Relaxed structures: Fm-3m CaF2(110) on Pm-3m CsBr(110)

4 cells of CaF2(110) on 3 of CsBr(110), with [1-10] along [1-11]; the film is strained by −3.6% and −3.6% in the plane and +3.3% along its normal. The learned potential PET-MAD placed the film on the substrate, for up to three pairs of terminations. DFT then relaxed up to 6 Å on each side of the interface, with the rest of the substrate held and the rest of the film rigid, and the same atoms of each slab alone.

The strained slab of Fm-3m CaF2(110) alone (40 Ca and 80 F atoms), relaxed in r2SCAN+rVV10:
120
Lattice="4.2709 6.04 0 -8.5418 6.04 0 0 0 32" pbc="T T F"
F 0.611 3.704 7.077
F -1.553 5.234 7.076
F -3.66 6.724 7.077
F 2.747 6.724 7.077
F -5.824 8.255 7.076
F 0.583 8.255 7.076
F -1.524 9.744 7.077
F -3.688 11.274 7.076
Ca 0.597 1.45 7.241
Ca -3.674 4.47 7.241
Ca 2.732 4.47 7.241
Ca -1.539 7.49 7.241
Ca -0.472 4.47 9.006
Ca -4.743 7.49 9.006
Ca 1.663 7.49 9.006
Ca -2.608 10.51 9.006
F -0.453 2.191 9.094
F -2.627 3.729 9.095
F -4.724 5.211 9.094
F 1.683 5.211 9.094
F -6.898 6.749 9.095
F -0.492 6.749 9.095
F -2.588 8.231 9.094
F -4.762 9.769 9.095
F 0.57 3.733 11.043
F -1.517 5.208 11.043
F -3.701 6.753 11.043
F 2.705 6.753 11.043
F -5.788 8.228 11.043
F 0.619 8.228 11.043
F -1.566 9.773 11.043
F -3.652 11.248 11.043
Ca 0.594 1.45 11.072
Ca -3.677 4.47 11.072
Ca 2.73 4.47 11.072
Ca -1.541 7.49 11.072
F -0.451 2.189 13.027
F -2.634 3.732 13.027
Ca -0.475 4.471 13.027
F -4.722 5.209 13.027
F 1.684 5.209 13.027
F -6.904 6.752 13.027
F -0.498 6.752 13.027
Ca -4.746 7.49 13.027
Ca 1.66 7.49 13.027
F -2.587 8.229 13.027
F -4.769 9.772 13.027
Ca -2.611 10.51 13.027
Ca 0.592 1.45 15.009
F 0.57 3.732 15.009
Ca -3.679 4.471 15.009
Ca 2.728 4.471 15.009
F -1.519 5.209 15.008
F -3.701 6.752 15.009
F 2.705 6.752 15.009
Ca -1.543 7.49 15.009
F -5.79 8.229 15.008
F 0.616 8.229 15.008
F -1.566 9.772 15.009
F -3.655 11.249 15.008
F -0.451 2.189 16.991
F -2.634 3.732 16.991
Ca -0.475 4.471 16.991
F -4.722 5.209 16.991
F 1.684 5.209 16.991
F -6.904 6.752 16.991
F -0.498 6.752 16.991
Ca -4.746 7.49 16.991
Ca 1.66 7.49 16.991
F -2.587 8.229 16.991
F -4.769 9.772 16.991
Ca -2.611 10.51 16.991
Ca 0.592 1.45 18.974
F 0.57 3.732 18.973
Ca -3.679 4.471 18.974
Ca 2.728 4.471 18.974
F -1.519 5.209 18.973
F -3.701 6.752 18.973
F 2.705 6.752 18.973
Ca -1.543 7.49 18.974
F -5.79 8.229 18.973
F 0.616 8.229 18.973
F -1.566 9.772 18.973
F -3.655 11.249 18.973
Ca -0.473 4.47 20.936
Ca -4.744 7.489 20.936
Ca 1.662 7.489 20.936
Ca -2.609 10.509 20.936
F -0.446 2.186 20.963
F -2.633 3.734 20.963
F -4.716 5.206 20.963
F 1.69 5.206 20.963
F -6.904 6.754 20.963
F -0.498 6.754 20.963
F -2.581 8.226 20.963
F -4.769 9.774 20.963
F 0.576 3.73 22.914
F -1.519 5.211 22.917
F -3.695 6.75 22.914
F 2.712 6.75 22.914
F -5.79 8.231 22.917
F 0.616 8.231 22.917
F -1.559 9.77 22.914
F -3.655 11.251 22.917
Ca 0.595 1.45 23.009
Ca -3.675 4.47 23.009
Ca 2.731 4.47 23.009
Ca -1.54 7.489 23.009
Ca -0.469 4.47 24.765
Ca -4.739 7.49 24.765
Ca 1.667 7.49 24.765
Ca -2.604 10.51 24.765
F -0.482 2.215 24.946
F -2.586 3.703 24.946
F -4.753 5.235 24.946
F 1.653 5.235 24.946
F -6.857 6.723 24.946
F -0.451 6.723 24.946
F -2.618 8.255 24.946
F -4.722 9.743 24.946
